Relaxed structures from a DFT study of these cases:
- a 2-atom Al cluster on bare β-Si3N4(0001)
- a single Al adatom on bare β-Si3N4(0001)
- a 3-atom Al cluster on bare β-Si3N4(0001)
- a 4-atom Al cluster on bare β-Si3N4(0001)
- a 5-atom Al cluster on bare β-Si3N4(0001)
- a 6-atom Al cluster on bare β-Si3N4(0001)

They can include metastable forms and reference structures, such as a clean host or a free molecule. Learned potentials proposed many of the starting structures, and made any amorphous part.

A slab (Al3H18N60Si45, net moment 1 μB), relaxed in r2SCAN+rVV10 with the first 60 atoms held:
126
Lattice="13.1581 0 0 -6.5791 11.3953 0 0 0 25.8" pbc="T T F"
H 10.907 0.976 2
H 6.859 1.36 2
H 1.971 1.461 2
H 4.328 4.775 2
H 0.28 5.159 2
H 8.55 5.26 2
H -2.251 8.573 2
H 6.859 8.957 2
H 1.971 9.058 2
H 4.547 1.866 2.36
H -0.658 2.726 2.36
H 9.269 3.005 2.36
H -2.032 5.664 2.36
H 5.922 6.525 2.36
H 2.69 6.803 2.36
H 4.547 9.463 2.36
H -0.657 10.323 2.36
H -3.889 10.601 2.36
N 8.772 0 3.197
Si 10.487 0.212 3.197
Si 7.731 1.379 3.197
Si 1.52 2.207 3.197
N -0.204 2.392 3.197
N 4.609 2.426 3.197
N 8.752 2.779 3.197
N 2.193 3.798 3.197
Si 3.908 4.011 3.197
Si 1.152 5.177 3.197
Si 8.099 6.006 3.197
N -1.97 6.225 3.197
N 6.376 6.19 3.197
N 2.173 6.577 3.197
N -4.386 7.597 3.197
Si -2.672 7.809 3.197
Si 7.731 8.975 3.197
Si 1.52 9.804 3.197
N -0.204 9.989 3.197
N 4.609 10.023 3.197
N -4.406 10.375 3.197
N 4.386 0 4.649
N 10.985 1.02 4.649
N 1.97 1.372 4.649
N 6.782 1.406 4.649
Si 5.059 1.591 4.649
Si -1.152 2.42 4.649
Si 9.251 3.586 4.649
N -2.193 3.798 4.649
N 4.406 4.818 4.649
N 0.203 5.205 4.649
N 8.549 5.171 4.649
Si -1.52 5.39 4.649
Si 5.427 6.218 4.649
Si 2.672 7.384 4.649
N 4.386 7.597 4.649
N -2.173 8.617 4.649
N 1.97 8.969 4.649
N 6.782 9.003 4.649
Si 5.059 9.188 4.649
Si -1.152 10.017 4.649
Si -3.908 11.183 4.649
Si 10.489 0.194 6.074
Si 7.735 1.409 6.113
Si 1.49 2.216 6.07
N -0.233 2.358 6.112
N 4.62 2.412 6.103
N 8.741 2.821 6.107
N 2.184 3.812 6.121
Si 3.914 3.986 6.097
Si 1.165 5.215 6.078
Si 8.085 6.012 6.061
N -1.928 6.215 6.116
N 6.36 6.182 6.111
N 2.168 6.628 6.122
N -4.382 7.601 6.127
Si -2.649 7.783 6.072
Si 7.746 9.004 6.071
Si 1.488 9.807 6.076
N -0.239 9.946 6.115
N 4.658 10.017 6.112
N -4.43 10.422 6.118
N 2.187 11.391 6.113
N 10.889 1.038 7.54
N 2.034 1.453 7.543
N 4.363 4.806 7.548
N 8.585 5.232 7.531
N -2.267 8.63 7.546
N 6.802 1.346 7.551
Si 5.087 1.565 7.572
Si -1.177 2.4 7.636
Si 9.252 3.564 7.641
N -2.189 3.801 7.583
N 0.238 5.16 7.557
Si -1.499 5.371 7.637
Si 5.368 6.203 7.551
Si 2.658 7.426 7.647
N 4.392 7.607 7.621
N 6.817 8.899 7.554
N 2.011 9.045 7.559
Si 5.078 9.207 7.64
Si -1.168 10.005 7.639
Si -3.915 11.223 7.632
N -2.203 11.389 7.596
Si 1.338 2.397 8.77
Si 1.39 5.251 8.802
Si 7.99 6.144 8.79
Si -2.696 7.584 8.797
Si -5.203 9.087 8.79
Si 1.325 10.002 8.8
Si 3.815 11.386 8.783
N -0.241 2.377 9.029
N 4.649 2.429 9.001
N 8.716 2.854 9.028
N -1.983 6.175 9.044
N 6.353 6.163 9.034
N -0.262 9.945 9.047
N 4.656 10.034 9.031
N -4.389 10.435 9.049
Si 7.724 1.532 9.085
Si 3.978 4.003 9.078
N 2.217 6.607 9.051
N 8.754 0.017 9.269
N 2.194 3.802 9.256
N 8.764 7.607 9.268
Al 5.814 2.204 10.411
Al 5.391 5.523 10.488
Al 5.286 3.904 12.372

A slab (Al3H18N60Si45, net moment 1 μB), relaxed in r2SCAN+rVV10 with the first 60 atoms held:
126
Lattice="13.1581 0 0 -6.5791 11.3953 0 0 0 25.8" pbc="T T F"
H 10.907 0.976 2
H 6.859 1.36 2
H 1.971 1.461 2
H 4.328 4.775 2
H 0.28 5.159 2
H 8.55 5.26 2
H -2.251 8.573 2
H 6.859 8.957 2
H 1.971 9.058 2
H 4.547 1.866 2.36
H -0.658 2.726 2.36
H 9.269 3.005 2.36
H -2.032 5.664 2.36
H 5.922 6.525 2.36
H 2.69 6.803 2.36
H 4.547 9.463 2.36
H -0.657 10.323 2.36
H -3.889 10.601 2.36
N 8.772 0 3.197
Si 10.487 0.212 3.197
Si 7.731 1.379 3.197
Si 1.52 2.207 3.197
N -0.204 2.392 3.197
N 4.609 2.426 3.197
N 8.752 2.779 3.197
N 2.193 3.798 3.197
Si 3.908 4.011 3.197
Si 1.152 5.177 3.197
Si 8.099 6.006 3.197
N -1.97 6.225 3.197
N 6.376 6.19 3.197
N 2.173 6.577 3.197
N -4.386 7.597 3.197
Si -2.672 7.809 3.197
Si 7.731 8.975 3.197
Si 1.52 9.804 3.197
N -0.204 9.989 3.197
N 4.609 10.023 3.197
N -4.406 10.375 3.197
N 4.386 0 4.649
N 10.985 1.02 4.649
N 1.97 1.372 4.649
N 6.782 1.406 4.649
Si 5.059 1.591 4.649
Si -1.152 2.42 4.649
Si 9.251 3.586 4.649
N -2.193 3.798 4.649
N 4.406 4.818 4.649
N 0.203 5.205 4.649
N 8.549 5.171 4.649
Si -1.52 5.39 4.649
Si 5.427 6.218 4.649
Si 2.672 7.384 4.649
N 4.386 7.597 4.649
N -2.173 8.617 4.649
N 1.97 8.969 4.649
N 6.782 9.003 4.649
Si 5.059 9.188 4.649
Si -1.152 10.017 4.649
Si -3.908 11.183 4.649
Si 10.5 0.186 6.076
Si 7.749 1.39 6.071
Si 1.481 2.202 6.074
N -0.243 2.361 6.121
N 4.654 2.421 6.111
N 8.733 2.825 6.113
N 2.184 3.787 6.119
Si 3.912 3.982 6.069
Si 1.163 5.196 6.106
Si 8.067 6.005 6.071
N 6.348 6.147 6.117
N -1.946 6.218 6.117
N 2.172 6.598 6.108
N 8.766 7.597 6.118
Si -2.67 7.793 6.057
Si 7.742 9.006 6.07
Si 1.495 9.795 6.112
N -0.23 9.958 6.103
N 4.661 10.015 6.113
N -4.419 10.413 6.112
N 2.201 11.393 6.111
N 6.818 1.304 7.535
N 2.002 1.417 7.544
N 4.306 4.833 7.54
N -2.257 8.64 7.514
N 6.81 8.922 7.541
N 4.386 0.004 7.576
N 10.897 1.023 7.557
Si 5.096 1.578 7.631
Si -1.177 2.39 7.649
Si 9.225 3.595 7.643
N 10.952 3.798 7.626
N 0.23 5.16 7.566
Si -1.483 5.346 7.57
N 8.624 5.255 7.556
Si 5.395 6.192 7.631
Si 2.679 7.421 7.581
N 4.393 7.591 7.595
N 2.017 9.021 7.555
Si 5.071 9.181 7.636
Si -1.137 10.031 7.628
Si -3.896 11.206 7.627
Si 7.965 1.418 8.782
Si 1.345 2.356 8.791
Si 3.858 3.746 8.762
Si 7.887 6.147 8.788
Si -2.761 7.681 8.775
Si -5.236 9.076 8.796
Si 3.836 11.348 8.799
N -0.238 2.391 9.043
N 4.675 2.398 9.032
N 8.711 2.821 9.032
N 6.312 6.171 9.048
N -1.934 6.267 9.025
N 2.134 6.61 9.003
N -0.25 9.918 9.016
N 4.676 10.002 9.043
N -4.356 10.388 9.036
Si 1.144 5.211 9.086
Si 1.393 9.746 9.076
N 2.212 3.771 9.232
N 8.75 7.596 9.266
N 2.188 11.38 9.269
Al -0.75 6.232 10.447
Al 1.583 7.724 10.383
Al 1.115 5.498 11.996

A slab (Al3H18N60Si45, net moment 1 μB), relaxed in r2SCAN+rVV10 with the first 60 atoms held:
126
Lattice="13.1581 0 0 -6.5791 11.3953 0 0 0 25.8" pbc="T T F"
H 10.907 0.976 2
H 6.859 1.36 2
H 1.971 1.461 2
H 4.328 4.775 2
H 0.28 5.159 2
H 8.55 5.26 2
H -2.251 8.573 2
H 6.859 8.957 2
H 1.971 9.058 2
H 4.547 1.866 2.36
H -0.658 2.726 2.36
H 9.269 3.005 2.36
H -2.032 5.664 2.36
H 5.922 6.525 2.36
H 2.69 6.803 2.36
H 4.547 9.463 2.36
H -0.657 10.323 2.36
H -3.889 10.601 2.36
N 8.772 0 3.197
Si 10.487 0.212 3.197
Si 7.731 1.379 3.197
Si 1.52 2.207 3.197
N -0.204 2.392 3.197
N 4.609 2.426 3.197
N 8.752 2.779 3.197
N 2.193 3.798 3.197
Si 3.908 4.011 3.197
Si 1.152 5.177 3.197
Si 8.099 6.006 3.197
N -1.97 6.225 3.197
N 6.376 6.19 3.197
N 2.173 6.577 3.197
N -4.386 7.597 3.197
Si -2.672 7.809 3.197
Si 7.731 8.975 3.197
Si 1.52 9.804 3.197
N -0.204 9.989 3.197
N 4.609 10.023 3.197
N -4.406 10.375 3.197
N 4.386 0 4.649
N 10.985 1.02 4.649
N 1.97 1.372 4.649
N 6.782 1.406 4.649
Si 5.059 1.591 4.649
Si -1.152 2.42 4.649
Si 9.251 3.586 4.649
N -2.193 3.798 4.649
N 4.406 4.818 4.649
N 0.203 5.205 4.649
N 8.549 5.171 4.649
Si -1.52 5.39 4.649
Si 5.427 6.218 4.649
Si 2.672 7.384 4.649
N 4.386 7.597 4.649
N -2.173 8.617 4.649
N 1.97 8.969 4.649
N 6.782 9.003 4.649
Si 5.059 9.188 4.649
Si -1.152 10.017 4.649
Si -3.908 11.183 4.649
N 8.786 0.002 6.113
Si 10.508 0.185 6.073
Si 7.753 1.396 6.067
Si 1.487 2.205 6.071
N -0.235 2.359 6.114
N 4.659 2.423 6.114
N 8.732 2.824 6.114
N 2.19 3.788 6.113
Si 3.913 3.986 6.07
Si 1.159 5.191 6.094
Si 8.074 6.017 6.069
N -1.951 6.216 6.111
N 6.345 6.153 6.115
N 2.166 6.603 6.116
N 8.764 7.608 6.115
Si -2.663 7.796 6.099
Si 7.742 9.006 6.074
Si 1.505 9.806 6.094
N -0.216 9.977 6.104
N 4.652 10.008 6.117
N -4.417 10.417 6.113
N 10.912 1.032 7.544
N 6.824 1.302 7.539
N 2.02 1.425 7.539
N 4.294 4.839 7.546
N 0.221 5.134 7.529
N 8.628 5.261 7.539
N -2.224 8.625 7.538
N 6.809 8.939 7.55
N 1.998 9.026 7.548
N 4.395 0.007 7.598
Si 5.099 1.587 7.63
Si -1.17 2.409 7.636
Si 9.232 3.621 7.634
N 10.954 3.796 7.612
Si -1.51 5.365 7.58
Si 5.409 6.19 7.638
Si 2.67 7.413 7.592
N 4.381 7.587 7.622
Si 5.076 9.176 7.642
Si -1.172 10.011 7.571
Si -3.901 11.202 7.629
Si 7.976 1.468 8.77
Si 1.349 2.343 8.791
Si 3.857 3.747 8.766
Si 7.92 6.194 8.765
Si -5.199 9.05 8.792
Si 3.863 11.385 8.792
N -0.235 2.382 9.036
N 4.683 2.402 9.036
N 8.729 2.855 9.039
Si 1.11 5.156 9.045
N 6.34 6.15 9.033
N -1.906 6.272 9.015
N 2.059 6.621 9.031
Si 1.499 9.803 9.048
N -0.221 9.93 9.018
N 4.625 9.996 9.042
N -4.38 10.41 9.036
Si -2.61 7.856 9.071
N 2.211 3.764 9.247
N 8.782 0.033 9.254
N 8.767 7.603 9.251
Al -0.623 6.21 10.294
Al 1.495 7.793 10.326
Al -1.126 9.242 10.499

A slab (Al3H18N60Si45, net moment 1 μB), relaxed in r2SCAN+rVV10 with the first 60 atoms held:
126
Lattice="13.1581 0 0 -6.5791 11.3953 0 0 0 25.8" pbc="T T F"
H 10.907 0.976 2
H 6.859 1.36 2
H 1.971 1.461 2
H 4.328 4.775 2
H 0.28 5.159 2
H 8.55 5.26 2
H -2.251 8.573 2
H 6.859 8.957 2
H 1.971 9.058 2
H 4.547 1.866 2.36
H -0.658 2.726 2.36
H 9.269 3.005 2.36
H -2.032 5.664 2.36
H 5.922 6.525 2.36
H 2.69 6.803 2.36
H 4.547 9.463 2.36
H -0.657 10.323 2.36
H -3.889 10.601 2.36
N 8.772 0 3.197
Si 10.487 0.212 3.197
Si 7.731 1.379 3.197
Si 1.52 2.207 3.197
N -0.204 2.392 3.197
N 4.609 2.426 3.197
N 8.752 2.779 3.197
N 2.193 3.798 3.197
Si 3.908 4.011 3.197
Si 1.152 5.177 3.197
Si 8.099 6.006 3.197
N -1.97 6.225 3.197
N 6.376 6.19 3.197
N 2.173 6.577 3.197
N -4.386 7.597 3.197
Si -2.672 7.809 3.197
Si 7.731 8.975 3.197
Si 1.52 9.804 3.197
N -0.204 9.989 3.197
N 4.609 10.023 3.197
N -4.406 10.375 3.197
N 4.386 0 4.649
N 10.985 1.02 4.649
N 1.97 1.372 4.649
N 6.782 1.406 4.649
Si 5.059 1.591 4.649
Si -1.152 2.42 4.649
Si 9.251 3.586 4.649
N -2.193 3.798 4.649
N 4.406 4.818 4.649
N 0.203 5.205 4.649
N 8.549 5.171 4.649
Si -1.52 5.39 4.649
Si 5.427 6.218 4.649
Si 2.672 7.384 4.649
N 4.386 7.597 4.649
N -2.173 8.617 4.649
N 1.97 8.969 4.649
N 6.782 9.003 4.649
Si 5.059 9.188 4.649
Si -1.152 10.017 4.649
Si -3.908 11.183 4.649
Si 10.488 0.194 6.073
Si 7.735 1.409 6.115
Si 1.49 2.216 6.07
N -0.231 2.359 6.111
N 4.621 2.414 6.102
N 8.74 2.82 6.106
N 2.184 3.811 6.121
Si 3.913 3.987 6.098
Si 1.165 5.214 6.078
Si 8.085 6.014 6.059
N -1.929 6.217 6.115
N 6.361 6.178 6.11
N 2.166 6.627 6.122
N -4.382 7.602 6.117
Si -2.65 7.783 6.072
Si 7.746 9.004 6.071
Si 1.488 9.808 6.076
N -0.237 9.946 6.114
N 4.655 10.019 6.112
N -4.431 10.421 6.116
N 2.187 11.391 6.114
N 10.885 1.042 7.538
N 2.035 1.451 7.541
N 4.366 4.806 7.55
N 8.584 5.231 7.527
Si 5.368 6.205 7.549
N -2.264 8.63 7.545
N 6.8 1.348 7.553
Si 5.084 1.562 7.569
Si -1.179 2.401 7.633
Si 9.252 3.567 7.639
N -2.191 3.801 7.578
N 0.237 5.163 7.557
Si -1.5 5.369 7.635
Si 2.658 7.428 7.646
N 4.391 7.609 7.619
N 6.814 8.902 7.553
N 2.01 9.046 7.559
Si 5.077 9.208 7.639
Si -1.168 10.005 7.636
Si -3.914 11.222 7.629
N -2.202 11.387 7.591
Si 1.337 2.395 8.766
Si 1.392 5.25 8.798
Si 7.994 6.142 8.788
Si -2.698 7.585 8.795
Si -5.203 9.085 8.786
Si 1.326 10.007 8.798
Si 3.813 11.389 8.781
N -0.242 2.374 9.025
N 4.641 2.425 8.993
N 8.709 2.864 9.028
N -1.987 6.176 9.04
N 6.356 6.159 9.031
N 2.217 6.607 9.05
N -0.26 9.942 9.045
N 4.652 10.036 9.029
N -4.388 10.432 9.046
Si 7.722 1.54 9.087
Si 3.977 3.998 9.079
N 8.753 0.023 9.268
N 2.193 3.8 9.254
N 8.764 7.607 9.27
Al 5.799 2.213 10.409
Al 5.382 5.549 10.486
Al 5.151 3.916 12.324

A slab (Al3H18N60Si45, net moment 1 μB), relaxed in PBEsol with the first 60 atoms held:
126
Lattice="13.1581 0 0 -6.5791 11.3953 0 0 0 25.8" pbc="T T F"
H 10.907 0.976 2
H 6.859 1.36 2
H 1.971 1.461 2
H 4.328 4.775 2
H 0.28 5.159 2
H 8.55 5.26 2
H -2.251 8.573 2
H 6.859 8.957 2
H 1.971 9.058 2
H 4.547 1.866 2.36
H -0.658 2.726 2.36
H 9.269 3.005 2.36
H -2.032 5.664 2.36
H 5.922 6.525 2.36
H 2.69 6.803 2.36
H 4.547 9.463 2.36
H -0.657 10.323 2.36
H -3.889 10.601 2.36
N 8.772 0 3.197
Si 10.487 0.212 3.197
Si 7.731 1.379 3.197
Si 1.52 2.207 3.197
N -0.204 2.392 3.197
N 4.609 2.426 3.197
N 8.752 2.779 3.197
N 2.193 3.798 3.197
Si 3.908 4.011 3.197
Si 1.152 5.177 3.197
Si 8.099 6.006 3.197
N -1.97 6.225 3.197
N 6.376 6.19 3.197
N 2.173 6.577 3.197
N -4.386 7.597 3.197
Si -2.672 7.809 3.197
Si 7.731 8.975 3.197
Si 1.52 9.804 3.197
N -0.204 9.989 3.197
N 4.609 10.023 3.197
N -4.406 10.375 3.197
N 4.386 0 4.649
N 10.985 1.02 4.649
N 1.97 1.372 4.649
N 6.782 1.406 4.649
Si 5.059 1.591 4.649
Si -1.152 2.42 4.649
Si 9.251 3.586 4.649
N -2.193 3.798 4.649
N 4.406 4.818 4.649
N 0.203 5.205 4.649
N 8.549 5.171 4.649
Si -1.52 5.39 4.649
Si 5.427 6.218 4.649
Si 2.672 7.384 4.649
N 4.386 7.597 4.649
N -2.173 8.617 4.649
N 1.97 8.969 4.649
N 6.782 9.003 4.649
Si 5.059 9.188 4.649
Si -1.152 10.017 4.649
Si -3.908 11.183 4.649
N 8.789 0.002 6.126
Si 10.511 0.189 6.082
Si 7.75 1.393 6.075
Si 1.49 2.2 6.08
N -0.234 2.358 6.121
N 4.661 2.425 6.12
N 8.73 2.824 6.12
N 2.189 3.787 6.127
Si 3.912 3.99 6.078
Si 1.154 5.188 6.102
Si 8.077 6.016 6.076
N -1.951 6.22 6.115
N 6.346 6.152 6.121
N 2.163 6.602 6.122
N 8.762 7.61 6.128
Si -2.664 7.803 6.107
Si 7.736 9.006 6.083
Si 1.511 9.803 6.102
N -0.214 9.975 6.109
N 4.653 10.009 6.124
N -4.418 10.418 6.12
N 6.818 1.294 7.548
N 0.213 5.125 7.539
N 8.637 5.26 7.547
N -2.229 8.634 7.55
N 4.398 0.007 7.611
N 10.916 1.041 7.555
N 2.027 1.418 7.551
Si 5.093 1.593 7.641
Si -1.16 2.418 7.647
Si 9.23 3.613 7.645
N 10.952 3.797 7.624
N 4.291 4.848 7.555
Si -1.519 5.372 7.592
Si 5.418 6.193 7.649
Si 2.666 7.402 7.608
N 4.38 7.584 7.636
N 6.8 8.937 7.562
N 2.01 9.025 7.559
Si -1.162 10.013 7.585
Si -3.897 11.189 7.642
Si 5.063 9.179 7.655
Si 7.976 1.468 8.78
Si 1.356 2.346 8.804
Si 3.856 3.746 8.775
Si 7.922 6.196 8.775
Si -5.199 9.044 8.805
Si 3.858 11.389 8.805
N -1.909 6.281 9.032
N -0.211 9.92 9.037
N -0.235 2.401 9.064
N 4.689 2.399 9.064
N 8.73 2.861 9.067
Si 1.095 5.145 9.064
N 6.336 6.149 9.06
N 2.046 6.617 9.052
Si -2.612 7.872 9.091
Si 1.517 9.799 9.066
N 4.61 9.987 9.07
N -4.364 10.403 9.066
N 8.781 0.037 9.292
N 2.215 3.766 9.284
N 8.768 7.601 9.289
Al -0.627 6.21 10.32
Al 1.488 7.795 10.353
Al -1.101 9.22 10.528

A slab (Al3H18N60Si45, net moment 1 μB), relaxed in rev-vdW-DF2 with the first 60 atoms held:
126
Lattice="13.1581 0 0 -6.5791 11.3953 0 0 0 25.8" pbc="T T F"
H 10.907 0.976 2
H 6.859 1.36 2
H 1.971 1.461 2
H 4.328 4.775 2
H 0.28 5.159 2
H 8.55 5.26 2
H -2.251 8.573 2
H 6.859 8.957 2
H 1.971 9.058 2
H 4.547 1.866 2.36
H -0.658 2.726 2.36
H 9.269 3.005 2.36
H -2.032 5.664 2.36
H 5.922 6.525 2.36
H 2.69 6.803 2.36
H 4.547 9.463 2.36
H -0.657 10.323 2.36
H -3.889 10.601 2.36
N 8.772 0 3.197
Si 10.487 0.212 3.197
Si 7.731 1.379 3.197
Si 1.52 2.207 3.197
N -0.204 2.392 3.197
N 4.609 2.426 3.197
N 8.752 2.779 3.197
N 2.193 3.798 3.197
Si 3.908 4.011 3.197
Si 1.152 5.177 3.197
Si 8.099 6.006 3.197
N -1.97 6.225 3.197
N 6.376 6.19 3.197
N 2.173 6.577 3.197
N -4.386 7.597 3.197
Si -2.672 7.809 3.197
Si 7.731 8.975 3.197
Si 1.52 9.804 3.197
N -0.204 9.989 3.197
N 4.609 10.023 3.197
N -4.406 10.375 3.197
N 4.386 0 4.649
N 10.985 1.02 4.649
N 1.97 1.372 4.649
N 6.782 1.406 4.649
Si 5.059 1.591 4.649
Si -1.152 2.42 4.649
Si 9.251 3.586 4.649
N -2.193 3.798 4.649
N 4.406 4.818 4.649
N 0.203 5.205 4.649
N 8.549 5.171 4.649
Si -1.52 5.39 4.649
Si 5.427 6.218 4.649
Si 2.672 7.384 4.649
N 4.386 7.597 4.649
N -2.173 8.617 4.649
N 1.97 8.969 4.649
N 6.782 9.003 4.649
Si 5.059 9.188 4.649
Si -1.152 10.017 4.649
Si -3.908 11.183 4.649
N 8.788 0.001 6.126
Si 10.511 0.189 6.088
Si 7.751 1.395 6.081
Si 1.489 2.201 6.085
N -0.237 2.359 6.127
N 4.662 2.422 6.127
N 8.732 2.827 6.128
N 2.189 3.788 6.126
Si 3.914 3.989 6.083
Si 1.154 5.19 6.106
Si 8.076 6.014 6.082
N -1.947 6.218 6.124
N 6.343 6.151 6.128
N 2.163 6.605 6.128
N 8.764 7.608 6.129
Si -2.662 7.802 6.112
Si 7.737 9.006 6.088
Si 1.51 9.801 6.109
N -0.216 9.974 6.114
N 4.653 10.007 6.13
N -4.417 10.418 6.125
N 4.397 0.006 7.618
N 10.914 1.037 7.567
N 6.825 1.298 7.56
N 2.022 1.42 7.56
N 10.955 3.802 7.639
N 4.291 4.839 7.569
N 0.222 5.127 7.552
N 8.631 5.264 7.561
Si -1.509 5.379 7.61
Si 2.659 7.404 7.621
N 4.377 7.585 7.644
N -2.229 8.628 7.561
N 6.804 8.939 7.572
N 1.999 9.027 7.575
Si -1.162 10.008 7.594
Si -3.901 11.193 7.649
Si 5.1 1.59 7.652
Si -1.162 2.414 7.658
Si 9.23 3.619 7.657
Si 5.411 6.188 7.66
Si 5.068 9.179 7.664
Si 10.448 0.003 8.838
Si 7.964 1.474 8.814
Si 1.358 2.327 8.837
Si 3.871 3.75 8.81
Si 7.918 6.181 8.809
Si -5.214 9.05 8.837
N -0.237 2.393 9.079
N 4.695 2.391 9.082
N 8.733 2.865 9.084
Si 1.101 5.144 9.082
N 6.327 6.148 9.078
N -1.888 6.286 9.064
N 2.05 6.62 9.074
Si -2.61 7.872 9.112
Si 1.507 9.794 9.09
N -0.221 9.93 9.058
N 4.616 9.988 9.085
N -4.367 10.407 9.079
N 8.781 0.037 9.306
N 2.219 3.758 9.294
N 8.764 7.6 9.297
Al -0.619 6.171 10.377
Al 1.504 7.792 10.399
Al -1.166 9.294 10.554

A slab (Al3H18N60Si45, net moment 1 μB), relaxed in PBEsol with the first 60 atoms held:
126
Lattice="13.1581 0 0 -6.5791 11.3953 0 0 0 25.8" pbc="T T F"
H 10.907 0.976 2
H 6.859 1.36 2
H 1.971 1.461 2
H 4.328 4.775 2
H 0.28 5.159 2
H 8.55 5.26 2
H -2.251 8.573 2
H 6.859 8.957 2
H 1.971 9.058 2
H 4.547 1.866 2.36
H -0.658 2.726 2.36
H 9.269 3.005 2.36
H -2.032 5.664 2.36
H 5.922 6.525 2.36
H 2.69 6.803 2.36
H 4.547 9.463 2.36
H -0.657 10.323 2.36
H -3.889 10.601 2.36
N 8.772 0 3.197
Si 10.487 0.212 3.197
Si 7.731 1.379 3.197
Si 1.52 2.207 3.197
N -0.204 2.392 3.197
N 4.609 2.426 3.197
N 8.752 2.779 3.197
N 2.193 3.798 3.197
Si 3.908 4.011 3.197
Si 1.152 5.177 3.197
Si 8.099 6.006 3.197
N -1.97 6.225 3.197
N 6.376 6.19 3.197
N 2.173 6.577 3.197
N -4.386 7.597 3.197
Si -2.672 7.809 3.197
Si 7.731 8.975 3.197
Si 1.52 9.804 3.197
N -0.204 9.989 3.197
N 4.609 10.023 3.197
N -4.406 10.375 3.197
N 4.386 0 4.649
N 10.985 1.02 4.649
N 1.97 1.372 4.649
N 6.782 1.406 4.649
Si 5.059 1.591 4.649
Si -1.152 2.42 4.649
Si 9.251 3.586 4.649
N -2.193 3.798 4.649
N 4.406 4.818 4.649
N 0.203 5.205 4.649
N 8.549 5.171 4.649
Si -1.52 5.39 4.649
Si 5.427 6.218 4.649
Si 2.672 7.384 4.649
N 4.386 7.597 4.649
N -2.173 8.617 4.649
N 1.97 8.969 4.649
N 6.782 9.003 4.649
Si 5.059 9.188 4.649
Si -1.152 10.017 4.649
Si -3.908 11.183 4.649
Si 10.487 0.199 6.081
Si 7.73 1.406 6.123
Si 1.495 2.215 6.077
N -0.229 2.359 6.116
N 4.622 2.416 6.107
N 8.739 2.818 6.112
N 2.184 3.813 6.135
Si 3.916 3.994 6.108
Si 1.161 5.214 6.086
Si 8.089 6.011 6.069
N -1.927 6.219 6.122
N 6.363 6.178 6.115
N 2.166 6.628 6.129
N -4.381 7.602 6.135
Si -2.649 7.788 6.08
Si 7.742 9.001 6.079
Si 1.492 9.804 6.085
N -0.237 9.943 6.121
N 4.656 10.021 6.117
N -4.433 10.421 6.122
N 2.186 11.39 6.128
N 10.883 1.053 7.547
N 2.042 1.447 7.55
N 8.593 5.224 7.536
N 6.796 1.342 7.568
Si 5.077 1.566 7.58
Si -1.167 2.406 7.643
Si 9.254 3.556 7.649
N -2.188 3.802 7.587
N 4.364 4.813 7.565
N 0.233 5.165 7.569
Si -1.507 5.376 7.646
Si 5.376 6.21 7.561
N 4.391 7.612 7.63
N -2.264 8.637 7.556
N 6.807 8.895 7.562
N 2.015 9.042 7.572
Si -1.159 10.009 7.648
Si -3.917 11.211 7.64
N -2.203 11.385 7.601
Si 2.659 7.418 7.658
Si 5.069 9.216 7.65
Si 1.341 2.4 8.776
Si 1.396 5.245 8.812
Si 8.005 6.13 8.813
Si -2.702 7.587 8.809
Si -5.203 9.078 8.797
Si 1.327 10.014 8.809
Si 3.808 11.393 8.791
N 4.636 2.427 9.009
N 6.358 6.17 9.048
Si 7.717 1.541 9.104
N -0.244 2.381 9.052
N 8.713 2.868 9.055
Si 3.98 4.011 9.104
N -1.994 6.167 9.069
N 2.235 6.601 9.079
N -0.265 9.95 9.075
N 4.65 10.035 9.055
N -4.384 10.432 9.073
N 8.75 0.03 9.305
N 2.197 3.799 9.293
N 8.764 7.604 9.306
Al 5.801 2.241 10.427
Al 5.387 5.568 10.514
Al 5.097 3.928 12.346
